Relaxed structures from a DFT study of interstitial Co inside the layer in free-standing monolayer 2H-MoSe2

They can include metastable forms and reference structures, such as a clean host or a free molecule. Learned potentials proposed many of the starting structures, and made any amorphous part.

A slab (CoMo36Se72, charge +2, net moment 1 μB), relaxed in r2SCAN+rVV10:
109
Lattice="19.822 0 0 -9.911 17.1663 0 0 0 19" pbc="T T F"
Se -1.651 4.986 7.714
Se 0.014 1.939 7.834
Se 16.507 1.939 7.834
Se 1.669 4.795 7.842
Se 14.851 4.795 7.842
Se -3.324 7.692 7.85
Se 0.022 7.692 7.85
Se -8.127 16.124 7.769
Se 4.826 16.125 7.768
Se 3.331 1.901 7.855
Se 6.62 1.909 7.863
Se 9.9 1.909 7.862
Se 13.189 1.902 7.854
Se 4.967 4.769 7.864
Se 8.26 4.769 7.863
Se 11.552 4.77 7.863
Se 3.318 7.639 7.856
Se 6.613 7.622 7.862
Se 9.907 7.622 7.862
Se 13.202 7.64 7.856
Se -4.954 10.502 7.858
Se -1.651 10.515 7.857
Se 1.652 10.502 7.858
Se 4.956 10.476 7.863
Se 8.26 10.473 7.87
Se 11.565 10.476 7.864
Se -6.585 13.319 7.873
Se 3.284 13.319 7.872
Se 6.599 13.325 7.871
Se 9.923 13.325 7.872
Se -3.296 13.353 7.865
Se -0.006 13.353 7.864
Se -4.919 16.207 7.872
Se -1.651 16.21 7.864
Se 1.617 16.207 7.871
Se 8.261 16.19 7.897
Co 18.173 0.999 9.33
Mo -1.651 3.273 9.442
Mo 6.627 0.006 9.528
Mo 9.893 0.006 9.527
Mo 1.688 2.882 9.491
Mo 4.965 2.855 9.521
Mo 8.26 2.867 9.527
Mo 11.555 2.855 9.52
Mo 14.832 2.883 9.49
Mo 3.306 5.733 9.513
Mo 6.613 5.721 9.524
Mo 9.907 5.721 9.524
Mo 13.213 5.733 9.513
Mo -3.3 5.77 9.493
Mo -0.003 5.77 9.493
Mo -1.651 8.613 9.513
Mo 1.671 8.605 9.518
Mo 4.964 8.575 9.524
Mo 8.26 8.57 9.526
Mo 11.556 8.575 9.524
Mo 14.849 8.605 9.518
Mo 3.301 11.422 9.527
Mo 6.6 11.426 9.527
Mo 9.92 11.426 9.528
Mo 13.22 11.422 9.528
Mo -3.303 11.45 9.525
Mo 0.001 11.45 9.525
Mo 8.261 14.249 9.534
Mo -8.234 14.288 9.531
Mo -4.941 14.296 9.53
Mo -1.651 14.307 9.529
Mo 1.639 14.296 9.528
Mo 4.932 14.288 9.529
Mo -9.611 16.957 9.523
Mo 6.31 16.959 9.521
Mo -6.594 17.147 9.522
Mo 3.292 17.147 9.52
Se -0.035 1.9 11.057
Se 16.554 1.9 11.058
Se 8.26 16.183 11.123
Se 3.305 1.912 11.17
Se 6.614 1.913 11.189
Se 9.906 1.913 11.188
Se 13.215 1.912 11.169
Se 1.648 4.779 11.156
Se 4.957 4.771 11.176
Se 8.26 4.771 11.188
Se 11.563 4.77 11.176
Se 14.872 4.779 11.156
Se -1.651 4.931 11.238
Se 3.31 7.631 11.182
Se 6.611 7.621 11.188
Se 9.909 7.62 11.188
Se 13.21 7.63 11.182
Se -3.317 7.668 11.166
Se 0.016 7.669 11.166
Se -4.951 10.492 11.19
Se -1.651 10.501 11.185
Se 1.649 10.493 11.19
Se 4.955 10.472 11.19
Se 8.26 10.472 11.185
Se 11.565 10.471 11.191
Se -6.584 13.318 11.188
Se -3.295 13.349 11.192
Se -0.005 13.35 11.192
Se 3.283 13.319 11.186
Se 6.599 13.321 11.189
Se 9.922 13.32 11.19
Se -4.923 16.211 11.183
Se -1.65 16.211 11.193
Se 1.622 16.212 11.181
Se -8.132 16.135 11.286
Se 4.831 16.135 11.283

A slab (CoMo36Se72, charge +2, net moment 3 μB), relaxed in r2SCAN+rVV10:
109
Lattice="19.822 0 0 -9.911 17.1663 0 0 0 19" pbc="T T F"
Se -1.65 4.948 7.741
Se -8.102 16.122 7.741
Se 4.801 16.122 7.741
Se 3.324 1.905 7.843
Se 6.619 1.913 7.838
Se 9.902 1.913 7.838
Se 13.197 1.905 7.843
Se 1.661 4.786 7.843
Se 4.964 4.772 7.844
Se 8.26 4.774 7.838
Se 11.557 4.773 7.844
Se 14.86 4.786 7.842
Se 3.316 7.635 7.838
Se 6.613 7.626 7.838
Se 9.907 7.627 7.838
Se 13.205 7.636 7.838
Se -3.319 7.675 7.842
Se 0.019 7.675 7.842
Se -4.951 10.492 7.834
Se -1.65 10.502 7.836
Se 1.65 10.492 7.834
Se 4.957 10.478 7.838
Se 8.261 10.482 7.845
Se 11.564 10.478 7.838
Se -6.575 13.314 7.842
Se -3.292 13.345 7.836
Se -0.009 13.345 7.836
Se 3.274 13.314 7.842
Se 6.597 13.336 7.843
Se 9.924 13.336 7.843
Se -4.906 16.204 7.842
Se -1.651 16.208 7.834
Se 1.605 16.204 7.842
Se 0.005 1.909 7.891
Se 16.516 1.909 7.891
Se 8.26 16.208 7.892
Mo 6.633 0.006 9.5
Mo 9.888 0.006 9.5
Co 18.171 0.953 9.498
Mo 1.693 2.883 9.5
Mo 4.968 2.857 9.5
Mo 8.26 2.87 9.5
Mo 11.552 2.857 9.5
Mo 14.828 2.884 9.5
Mo -1.65 3.253 9.499
Mo 3.308 5.734 9.5
Mo 6.614 5.725 9.5
Mo 9.907 5.725 9.5
Mo 13.213 5.734 9.5
Mo -3.295 5.765 9.5
Mo -0.006 5.765 9.5
Mo -1.65 8.608 9.5
Mo 1.67 8.601 9.5
Mo 4.965 8.578 9.5
Mo 8.261 8.577 9.5
Mo 11.556 8.578 9.5
Mo 14.851 8.601 9.5
Mo -3.301 11.445 9.5
Mo 0 11.445 9.501
Mo 3.298 11.42 9.501
Mo 6.6 11.436 9.5
Mo 9.921 11.436 9.5
Mo 13.223 11.42 9.5
Mo -8.217 14.29 9.5
Mo -4.932 14.293 9.5
Mo -1.65 14.303 9.501
Mo 1.632 14.292 9.501
Mo 4.916 14.289 9.5
Mo 8.261 14.259 9.5
Mo -9.569 16.97 9.5
Mo 6.268 16.969 9.5
Mo -6.572 17.138 9.5
Mo 3.271 17.138 9.5
Se 0.004 1.909 11.107
Se 16.516 1.909 11.107
Se 8.26 16.209 11.108
Se 3.324 1.905 11.158
Se 6.619 1.913 11.163
Se 9.902 1.913 11.163
Se 13.197 1.905 11.158
Se 1.66 4.785 11.157
Se 4.964 4.772 11.156
Se 8.261 4.774 11.163
Se 11.557 4.772 11.156
Se 14.86 4.786 11.157
Se 3.316 7.635 11.163
Se 6.613 7.626 11.163
Se 9.908 7.626 11.163
Se 13.205 7.635 11.163
Se -3.319 7.674 11.158
Se 0.018 7.674 11.158
Se -4.951 10.492 11.167
Se -1.65 10.502 11.165
Se 1.65 10.492 11.167
Se 4.957 10.478 11.163
Se 8.261 10.482 11.156
Se 11.564 10.478 11.163
Se -6.575 13.314 11.158
Se -3.292 13.345 11.165
Se -0.009 13.345 11.165
Se 3.274 13.314 11.159
Se 6.597 13.336 11.158
Se 9.924 13.336 11.158
Se -4.907 16.205 11.159
Se -1.651 16.208 11.167
Se 1.606 16.205 11.158
Se -1.65 4.948 11.259
Se -8.102 16.123 11.259
Se 4.801 16.123 11.259

A slab (CoMo36Se72, net moment 1 μB), relaxed in r2SCAN+rVV10:
109
Lattice="19.822 0 0 -9.911 17.1663 0 0 0 19" pbc="T T F"
Se 0.105 2.044 7.746
Se 16.413 1.968 7.719
Se 8.193 16.053 7.746
Se -1.641 4.985 7.782
Se -8.129 16.137 7.827
Se 4.773 16.095 7.782
Se 3.361 1.901 7.902
Se 6.627 1.906 7.934
Se 9.894 1.904 7.927
Se 13.165 1.896 7.879
Se 1.685 4.824 7.902
Se 4.975 4.776 7.934
Se 8.264 4.769 7.939
Se 11.555 4.773 7.925
Se 14.852 4.818 7.879
Se 3.316 7.649 7.933
Se 6.614 7.626 7.943
Se 9.913 7.625 7.939
Se 13.209 7.646 7.927
Se -3.315 7.697 7.915
Se 0.019 7.7 7.917
Se -4.952 10.502 7.936
Se -1.655 10.514 7.936
Se 1.642 10.496 7.936
Se 4.945 10.47 7.933
Se 8.262 10.47 7.934
Se 11.574 10.475 7.934
Se -6.576 13.322 7.933
Se -3.298 13.349 7.941
Se -0.022 13.343 7.936
Se 3.252 13.3 7.917
Se 6.576 13.295 7.902
Se 9.945 13.305 7.902
Se -4.914 16.201 7.933
Se -1.659 16.204 7.936
Se 1.588 16.189 7.915
Co 18.197 0.938 8.804
Mo -1.621 3.16 9.422
Mo 6.365 16.99 9.422
Mo 1.712 2.888 9.524
Mo 14.833 2.88 9.488
Mo -3.292 5.769 9.537
Mo -0.002 5.782 9.546
Mo 8.266 14.24 9.524
Mo 4.902 14.277 9.547
Mo -9.693 17.041 9.492
Mo 3.269 17.133 9.537
Mo 6.622 0.002 9.598
Mo 9.891 -0.002 9.59
Mo 4.975 2.858 9.583
Mo 8.265 2.862 9.597
Mo 11.557 2.851 9.569
Mo 3.317 5.743 9.581
Mo 6.617 5.722 9.598
Mo 9.915 5.72 9.594
Mo 13.22 5.732 9.569
Mo -4.964 8.601 9.59
Mo -1.65 8.612 9.585
Mo 1.663 8.602 9.595
Mo 4.961 8.58 9.6
Mo 8.264 8.575 9.598
Mo 11.565 8.577 9.597
Mo -6.601 11.431 9.598
Mo -3.304 11.449 9.603
Mo -0.006 11.448 9.602
Mo 3.293 11.425 9.595
Mo 6.596 11.423 9.582
Mo 9.923 11.429 9.583
Mo -8.232 14.292 9.567
Mo -4.943 14.298 9.597
Mo -1.657 14.303 9.603
Mo 1.628 14.289 9.586
Mo -6.582 17.149 9.567
Se 16.58 1.872 10.974
Se -0.008 1.923 11.063
Se 8.242 16.212 11.064
Se 3.299 1.912 11.218
Se 9.922 1.908 11.247
Se 13.246 1.899 11.187
Se 14.889 4.745 11.187
Se -1.647 4.849 11.238
Se 1.649 4.769 11.203
Se 4.956 4.767 11.244
Se 11.581 4.758 11.233
Se -3.308 7.642 11.23
Se 13.22 7.62 11.247
Se 0.007 7.651 11.239
Se 8.26 10.491 11.244
Se -6.603 13.341 11.246
Se 3.288 13.335 11.239
Se 6.605 13.354 11.203
Se 9.904 13.354 11.218
Se -4.944 16.215 11.246
Se 1.639 16.211 11.231
Se 4.888 16.168 11.238
Se 6.614 1.911 11.255
Se 8.268 4.768 11.257
Se 3.308 7.631 11.256
Se 6.614 7.626 11.259
Se 9.916 7.622 11.257
Se -4.955 10.491 11.261
Se -1.655 10.496 11.261
Se 1.648 10.493 11.262
Se 4.956 10.486 11.256
Se 11.563 10.483 11.255
Se -3.304 13.352 11.265
Se -0.006 13.351 11.261
Se -8.2 16.179 11.281
Se -1.651 16.212 11.261

A slab (CoMo36Se72, net moment 3 μB), relaxed in r2SCAN+rVV10:
109
Lattice="19.822 0 0 -9.911 17.1663 0 0 0 19" pbc="T T F"
Se 4.73 16.083 7.708
Se 16.454 1.927 7.79
Se -1.629 4.942 7.797
Se -8.099 16.146 7.797
Se 8.239 16.146 7.789
Se 0.056 1.941 7.889
Se 3.342 1.904 7.901
Se 6.623 1.909 7.895
Se 9.895 1.907 7.882
Se 13.175 1.894 7.854
Se 1.668 4.803 7.9
Se 4.968 4.776 7.9
Se 8.264 4.774 7.894
Se 11.562 4.773 7.89
Se 14.866 4.8 7.871
Se 3.313 7.642 7.895
Se 6.615 7.631 7.894
Se 9.913 7.631 7.894
Se 13.211 7.639 7.892
Se -3.312 7.67 7.899
Se 0.016 7.681 7.897
Se -4.953 10.492 7.895
Se -1.661 10.498 7.895
Se 1.634 10.486 7.887
Se 4.948 10.476 7.882
Se 8.263 10.487 7.89
Se 11.569 10.482 7.892
Se -6.577 13.325 7.899
Se -3.302 13.34 7.894
Se -0.034 13.332 7.882
Se 3.237 13.292 7.864
Se 6.577 13.323 7.854
Se 9.938 13.335 7.87
Se -4.903 16.2 7.897
Se -1.665 16.2 7.886
Se 1.566 16.184 7.863
Co 18.12 0.923 9.138
Mo 6.237 16.955 9.414
Mo 11.555 2.848 9.531
Mo 14.832 2.876 9.486
Mo -1.583 3.205 9.525
Mo 13.221 5.73 9.542
Mo -3.285 5.754 9.541
Mo 3.285 11.42 9.541
Mo 6.592 11.443 9.532
Mo 9.921 11.446 9.542
Mo -8.223 14.306 9.54
Mo 1.611 14.282 9.532
Mo 4.878 14.28 9.496
Mo 8.254 14.266 9.486
Mo -9.577 17.055 9.526
Mo 3.242 17.109 9.496
Mo -0.031 17.162 9.541
Mo 6.632 0 9.557
Mo 1.712 2.896 9.555
Mo 4.983 2.863 9.553
Mo 8.267 2.866 9.551
Mo 3.319 5.745 9.553
Mo 6.618 5.728 9.554
Mo 9.915 5.725 9.55
Mo -0.004 5.787 9.555
Mo -1.649 8.608 9.559
Mo 1.664 8.605 9.557
Mo 4.964 8.587 9.551
Mo 8.264 8.585 9.55
Mo 11.561 8.582 9.555
Mo 14.855 8.597 9.556
Mo -3.306 11.443 9.56
Mo -0.011 11.441 9.554
Mo 13.221 11.427 9.556
Mo -4.932 14.295 9.559
Mo -1.66 14.296 9.554
Mo -6.553 17.129 9.555
Se 16.568 1.867 11.006
Se 8.249 16.277 11.005
Se 0.055 1.94 11.149
Se 3.339 1.906 11.207
Se 6.626 1.912 11.215
Se 9.916 1.905 11.203
Se 13.223 1.881 11.158
Se 14.876 4.746 11.178
Se 1.669 4.799 11.207
Se 4.968 4.775 11.209
Se 8.269 4.773 11.211
Se 11.572 4.757 11.194
Se 3.318 7.643 11.215
Se 6.616 7.636 11.211
Se 9.911 7.629 11.211
Se 13.211 7.625 11.212
Se -3.315 7.653 11.207
Se 0.016 7.676 11.22
Se -4.957 10.49 11.221
Se -1.656 10.499 11.222
Se 1.646 10.497 11.217
Se 4.956 10.496 11.203
Se 8.254 10.503 11.194
Se 11.557 10.49 11.212
Se -6.593 13.331 11.206
Se -3.298 13.343 11.222
Se -0.014 13.344 11.213
Se 3.269 13.323 11.184
Se 6.589 13.372 11.159
Se 9.896 13.371 11.179
Se 4.816 16.132 11.23
Se -4.907 16.202 11.22
Se -1.649 16.204 11.217
Se 1.609 16.196 11.185
Se -1.641 4.911 11.291
Se -8.131 16.15 11.292

A slab (CoMo36Se72, charge +1, net moment 2 μB), relaxed in r2SCAN+rVV10:
109
Lattice="19.822 0 0 -9.911 17.1663 0 0 0 19" pbc="T T F"
Se 4.739 16.087 7.722
Se 13.169 1.903 7.85
Se 16.432 1.911 7.767
Se -1.631 4.93 7.794
Se 6.581 13.314 7.85
Se -8.109 16.149 7.794
Se 8.22 16.135 7.767
Se 0.065 1.944 7.857
Se 3.345 1.911 7.891
Se 6.624 1.912 7.892
Se 9.892 1.91 7.881
Se 1.676 4.801 7.891
Se 4.973 4.778 7.897
Se 8.264 4.775 7.892
Se 11.557 4.777 7.885
Se 14.86 4.805 7.862
Se 3.316 7.641 7.892
Se 6.616 7.629 7.892
Se 9.913 7.63 7.89
Se 13.21 7.641 7.887
Se -3.311 7.668 7.892
Se 0.018 7.671 7.895
Se -4.951 10.492 7.891
Se -1.657 10.496 7.893
Se 1.638 10.483 7.887
Se 4.949 10.472 7.881
Se 8.265 10.481 7.885
Se 11.571 10.48 7.887
Se -6.578 13.325 7.892
Se -3.301 13.343 7.893
Se -0.028 13.335 7.885
Se 3.245 13.292 7.866
Se 9.94 13.327 7.862
Se -4.91 16.207 7.895
Se -1.664 16.203 7.887
Se 1.572 16.19 7.866
Co 18.128 0.928 9.107
Mo 6.271 16.971 9.404
Mo 9.882 0.001 9.543
Mo 1.712 2.895 9.544
Mo 11.552 2.855 9.53
Mo 14.829 2.881 9.48
Mo -1.604 3.179 9.512
Mo -3.289 5.746 9.533
Mo 9.914 5.727 9.549
Mo 13.22 5.732 9.538
Mo 0.006 5.765 9.547
Mo 8.265 8.583 9.549
Mo 3.29 11.418 9.542
Mo 6.597 11.437 9.53
Mo 9.922 11.443 9.538
Mo -8.23 14.305 9.533
Mo 1.62 14.286 9.535
Mo 4.896 14.276 9.498
Mo 8.259 14.262 9.48
Mo -9.611 17.048 9.513
Mo -6.567 17.149 9.548
Mo 3.249 17.128 9.498
Mo 6.628 0.005 9.556
Mo 4.981 2.864 9.552
Mo 8.265 2.869 9.551
Mo 3.319 5.742 9.552
Mo 6.62 5.729 9.554
Mo -1.649 8.6 9.554
Mo 1.667 8.598 9.556
Mo 4.966 8.584 9.551
Mo 11.561 8.582 9.551
Mo 14.856 8.595 9.552
Mo -3.305 11.443 9.557
Mo -0.007 11.44 9.554
Mo 13.22 11.428 9.552
Mo -4.938 14.298 9.555
Mo -1.658 14.3 9.554
Se 16.549 1.866 11.01
Se 8.24 16.259 11.01
Se 0.041 1.931 11.133
Se 3.332 1.915 11.206
Se 6.625 1.915 11.216
Se 9.914 1.91 11.204
Se 13.222 1.893 11.158
Se 1.673 4.789 11.206
Se 4.971 4.777 11.209
Se 8.27 4.775 11.212
Se 11.57 4.763 11.194
Se 14.873 4.751 11.176
Se -3.314 7.647 11.203
Se 3.319 7.64 11.216
Se 6.619 7.635 11.212
Se 9.913 7.63 11.211
Se 13.211 7.626 11.209
Se 0.016 7.662 11.213
Se -4.956 10.49 11.218
Se -1.655 10.495 11.219
Se 1.649 10.493 11.217
Se 4.96 10.492 11.204
Se 8.259 10.499 11.194
Se 11.559 10.489 11.209
Se -6.597 13.334 11.203
Se -3.301 13.346 11.219
Se -0.01 13.345 11.212
Se 3.278 13.324 11.187
Se 6.599 13.364 11.158
Se 9.899 13.365 11.176
Se 4.832 16.141 11.217
Se -4.919 16.209 11.214
Se -1.651 16.208 11.217
Se 1.616 16.203 11.187
Se -1.642 4.889 11.278
Se -8.149 16.16 11.278

A slab (CoMo36Se72, charge +1), relaxed in r2SCAN+rVV10:
109
Lattice="19.822 0 0 -9.911 17.1663 0 0 0 19" pbc="T T F"
Se 0.051 1.937 7.785
Se 16.47 1.934 7.786
Se -1.651 4.944 7.754
Se -8.105 16.124 7.751
Se 4.8 16.123 7.751
Se 8.257 16.154 7.784
Se 3.342 1.906 7.853
Se 6.624 1.909 7.869
Se 9.897 1.909 7.869
Se 13.179 1.906 7.852
Se 1.67 4.8 7.854
Se 4.968 4.775 7.872
Se 8.26 4.772 7.874
Se 11.553 4.775 7.873
Se 14.85 4.8 7.853
Se 3.314 7.642 7.87
Se 6.612 7.628 7.874
Se 9.909 7.627 7.874
Se 13.207 7.641 7.87
Se -3.318 7.675 7.87
Se 0.017 7.675 7.869
Se -4.949 10.493 7.871
Se -1.651 10.502 7.874
Se 1.646 10.493 7.871
Se 4.95 10.477 7.869
Se 8.26 10.477 7.872
Se 11.57 10.476 7.869
Se -6.574 13.314 7.868
Se -3.292 13.345 7.873
Se -0.01 13.345 7.873
Se 3.271 13.313 7.868
Se 6.589 13.32 7.852
Se 9.931 13.32 7.852
Se -4.906 16.203 7.868
Se -1.651 16.205 7.87
Se 1.603 16.202 7.868
Co 18.172 0.952 9.1
Mo 6.629 0.003 9.532
Mo 9.891 0.003 9.532
Mo 1.697 2.885 9.492
Mo 4.971 2.858 9.524
Mo 8.26 2.867 9.534
Mo 11.55 2.857 9.524
Mo 14.825 2.886 9.491
Mo -1.649 3.201 9.465
Mo 3.309 5.736 9.525
Mo 6.613 5.725 9.533
Mo 9.908 5.725 9.533
Mo 13.212 5.735 9.525
Mo -3.302 5.755 9.512
Mo 0 5.757 9.512
Mo -1.651 8.602 9.531
Mo 1.666 8.599 9.533
Mo 4.962 8.58 9.534
Mo 8.26 8.578 9.533
Mo 11.559 8.58 9.534
Mo 14.854 8.599 9.533
Mo -3.301 11.445 9.537
Mo -0.001 11.445 9.537
Mo 3.297 11.424 9.533
Mo 6.598 11.434 9.524
Mo 9.922 11.434 9.524
Mo 13.223 11.424 9.532
Mo -8.229 14.289 9.51
Mo -4.937 14.295 9.53
Mo -1.651 14.303 9.537
Mo 1.635 14.295 9.53
Mo 4.924 14.289 9.51
Mo 8.262 14.256 9.49
Mo -9.613 16.997 9.463
Mo 6.312 16.995 9.46
Mo -6.577 17.148 9.51
Mo 3.274 17.147 9.51
Se -0.016 1.896 11.032
Se 16.539 1.895 11.029
Se 8.26 16.238 11.026
Se 3.309 1.908 11.167
Se 6.614 1.912 11.193
Se 9.907 1.911 11.193
Se 13.213 1.908 11.166
Se 1.656 4.771 11.168
Se 4.959 4.769 11.183
Se 8.26 4.772 11.195
Se 11.562 4.769 11.184
Se 14.865 4.77 11.168
Se -1.651 4.887 11.249
Se 3.311 7.632 11.193
Se 6.612 7.627 11.195
Se 9.909 7.627 11.195
Se 13.209 7.632 11.193
Se -3.315 7.653 11.183
Se 0.013 7.654 11.184
Se -4.952 10.492 11.199
Se -1.651 10.496 11.198
Se 1.65 10.492 11.199
Se 4.958 10.484 11.193
Se 8.26 10.489 11.183
Se 11.563 10.484 11.193
Se -6.592 13.329 11.182
Se -3.298 13.349 11.198
Se -0.004 13.349 11.198
Se 3.289 13.329 11.182
Se 6.608 13.349 11.166
Se 9.913 13.349 11.167
Se -8.155 16.153 11.248
Se -4.927 16.21 11.182
Se -1.651 16.209 11.199
Se 1.625 16.21 11.182
Se 4.853 16.153 11.245

A slab (CoMo36Se72, charge +1, net moment 4 μB), relaxed in r2SCAN+rVV10:
109
Lattice="19.822 0 0 -9.911 17.1663 0 0 0 19" pbc="T T F"
Se -1.657 4.96 7.73
Se -8.095 16.111 7.731
Se 4.794 16.119 7.743
Se 3.315 1.898 7.843
Se 6.615 1.911 7.833
Se 9.902 1.913 7.834
Se 13.2 1.903 7.844
Se 1.651 4.781 7.842
Se 4.957 4.769 7.842
Se 8.259 4.772 7.833
Se 11.561 4.771 7.841
Se 14.867 4.792 7.843
Se 3.312 7.633 7.833
Se 6.612 7.626 7.833
Se 9.908 7.627 7.834
Se 13.208 7.636 7.834
Se -3.319 7.686 7.834
Se 0.015 7.676 7.839
Se -4.948 10.494 7.828
Se -1.649 10.506 7.828
Se 1.649 10.492 7.828
Se 4.957 10.479 7.834
Se 8.262 10.486 7.841
Se 11.566 10.48 7.834
Se -6.565 13.309 7.835
Se -3.288 13.345 7.829
Se -0.009 13.345 7.829
Se 3.271 13.312 7.837
Se 6.598 13.34 7.845
Se 9.932 13.339 7.844
Se -4.907 16.201 7.839
Se -1.652 16.208 7.828
Se 1.602 16.202 7.837
Se -0.009 1.902 7.908
Se 16.507 1.895 7.904
Se 8.243 16.208 7.905
Mo 6.633 0.003 9.494
Mo 9.886 0.004 9.494
Co 18.192 0.965 9.51
Mo 1.693 2.884 9.5
Mo 4.964 2.852 9.496
Mo 8.258 2.868 9.494
Mo 11.551 2.858 9.496
Mo 14.832 2.886 9.5
Mo -1.679 3.287 9.502
Mo 3.301 5.733 9.495
Mo 6.611 5.723 9.494
Mo 9.908 5.724 9.494
Mo 13.214 5.737 9.496
Mo -3.29 5.791 9.497
Mo -0.014 5.771 9.497
Mo -4.969 8.607 9.494
Mo -1.652 8.617 9.494
Mo 1.668 8.602 9.494
Mo 4.962 8.577 9.494
Mo 8.26 8.578 9.494
Mo 11.558 8.58 9.494
Mo -6.592 11.42 9.495
Mo -3.297 11.447 9.493
Mo 0 11.446 9.493
Mo 3.295 11.419 9.495
Mo 6.6 11.434 9.496
Mo 9.925 11.435 9.496
Mo -8.192 14.281 9.499
Mo -4.926 14.287 9.495
Mo -1.649 14.302 9.494
Mo 1.627 14.29 9.495
Mo 4.904 14.285 9.498
Mo 8.264 14.261 9.501
Mo -9.554 16.929 9.504
Mo 6.264 16.969 9.503
Mo -6.571 17.128 9.498
Mo 3.26 17.13 9.498
Se -0.005 1.906 11.099
Se 16.503 1.897 11.103
Se 4.959 4.77 11.148
Se 11.559 4.772 11.149
Se 8.262 10.484 11.15
Se 8.242 16.204 11.103
Se 3.319 1.899 11.153
Se 6.617 1.911 11.156
Se 9.901 1.912 11.156
Se 13.197 1.903 11.152
Se 1.652 4.785 11.153
Se 8.259 4.772 11.154
Se 14.865 4.795 11.152
Se 3.312 7.634 11.156
Se 6.612 7.626 11.154
Se 9.908 7.627 11.154
Se 13.207 7.638 11.156
Se -3.319 7.689 11.156
Se 0.016 7.679 11.152
Se -4.947 10.495 11.16
Se -1.649 10.507 11.159
Se 1.648 10.492 11.16
Se 4.956 10.478 11.156
Se 11.567 10.478 11.156
Se -6.562 13.307 11.157
Se -3.287 13.345 11.159
Se -0.01 13.345 11.159
Se 3.268 13.31 11.155
Se 6.596 13.337 11.152
Se 9.934 13.336 11.153
Se -4.903 16.2 11.152
Se -1.652 16.207 11.16
Se 1.599 16.201 11.154
Se -1.657 4.966 11.268
Se -8.089 16.109 11.27
Se 4.789 16.116 11.256

A slab (CoMo36Se72, charge +2, net moment 1 μB), relaxed in HSE06:
109
Lattice="19.6876 0 0 -9.8438 17.05 0 0 0 19" pbc="T T F"
Se -1.64 4.926 7.747
Se -8.041 16.012 7.749
Se 4.762 16.012 7.749
Se 6.577 1.901 7.844
Se 9.832 1.901 7.844
Se 8.204 4.744 7.845
Se 1.653 4.761 7.85
Se 14.755 4.761 7.849
Se -3.297 7.628 7.848
Se 0.018 7.628 7.848
Se 3.293 7.588 7.844
Se 6.569 7.577 7.845
Se 9.84 7.577 7.845
Se 13.115 7.588 7.844
Se -4.916 10.424 7.84
Se -1.64 10.434 7.842
Se 1.637 10.424 7.84
Se 4.921 10.408 7.844
Se 11.488 10.408 7.844
Se -6.529 13.225 7.849
Se 3.25 13.224 7.849
Se -3.269 13.257 7.842
Se -0.01 13.257 7.842
Se -4.871 16.096 7.849
Se -1.639 16.099 7.841
Se 1.592 16.095 7.849
Se 0.018 1.907 7.901
Se 3.309 1.894 7.85
Se 13.1 1.894 7.85
Se 16.39 1.907 7.901
Se 4.932 4.743 7.852
Se 11.477 4.743 7.852
Se 8.204 10.411 7.852
Se 6.549 13.242 7.85
Se 9.86 13.242 7.85
Se 8.205 16.085 7.9
Mo 6.589 0.007 9.501
Mo 9.819 0.007 9.501
Co 18.048 0.949 9.504
Mo 4.939 2.839 9.501
Mo 11.47 2.839 9.501
Mo 1.693 2.873 9.5
Mo 8.204 2.852 9.501
Mo 14.716 2.873 9.5
Mo -1.64 3.242 9.498
Mo -3.273 5.732 9.5
Mo -0.006 5.732 9.5
Mo 3.286 5.701 9.5
Mo 6.569 5.689 9.5
Mo 9.839 5.688 9.5
Mo 13.123 5.701 9.5
Mo 1.659 8.547 9.5
Mo 4.931 8.522 9.5
Mo 8.204 8.52 9.5
Mo 11.478 8.522 9.5
Mo 14.75 8.547 9.5
Mo -1.639 8.554 9.5
Mo 3.274 11.344 9.5
Mo 13.135 11.344 9.5
Mo -3.278 11.37 9.5
Mo -0.001 11.37 9.5
Mo 6.552 11.357 9.5
Mo 9.857 11.357 9.5
Mo -8.158 14.193 9.501
Mo -4.898 14.197 9.5
Mo -1.64 14.208 9.5
Mo 1.618 14.197 9.501
Mo 4.879 14.193 9.501
Mo 8.205 14.151 9.501
Mo -9.498 16.853 9.502
Mo 6.219 16.853 9.502
Mo -6.524 17.023 9.501
Mo 3.245 17.022 9.501
Se 0.019 1.906 11.102
Se 16.39 1.907 11.102
Se 4.932 4.743 11.149
Se 11.477 4.743 11.149
Se 8.204 10.411 11.149
Se 8.204 16.083 11.102
Se 3.309 1.894 11.151
Se 6.577 1.901 11.157
Se 9.832 1.901 11.157
Se 13.1 1.894 11.151
Se 8.204 4.744 11.156
Se 1.653 4.762 11.15
Se 14.756 4.762 11.15
Se -3.297 7.628 11.151
Se 0.018 7.628 11.151
Se 3.293 7.588 11.157
Se 6.569 7.577 11.156
Se 9.84 7.577 11.156
Se 13.116 7.588 11.157
Se -4.916 10.424 11.16
Se -1.64 10.434 11.158
Se 1.637 10.424 11.16
Se 4.921 10.407 11.157
Se 11.488 10.407 11.157
Se -6.529 13.224 11.152
Se 3.249 13.224 11.152
Se 6.549 13.241 11.151
Se 9.86 13.241 11.151
Se -3.269 13.257 11.158
Se -0.01 13.257 11.158
Se -4.871 16.095 11.152
Se -1.64 16.099 11.16
Se 1.592 16.095 11.152
Se -1.64 4.924 11.251
Se -8.04 16.011 11.253
Se 4.761 16.011 11.253
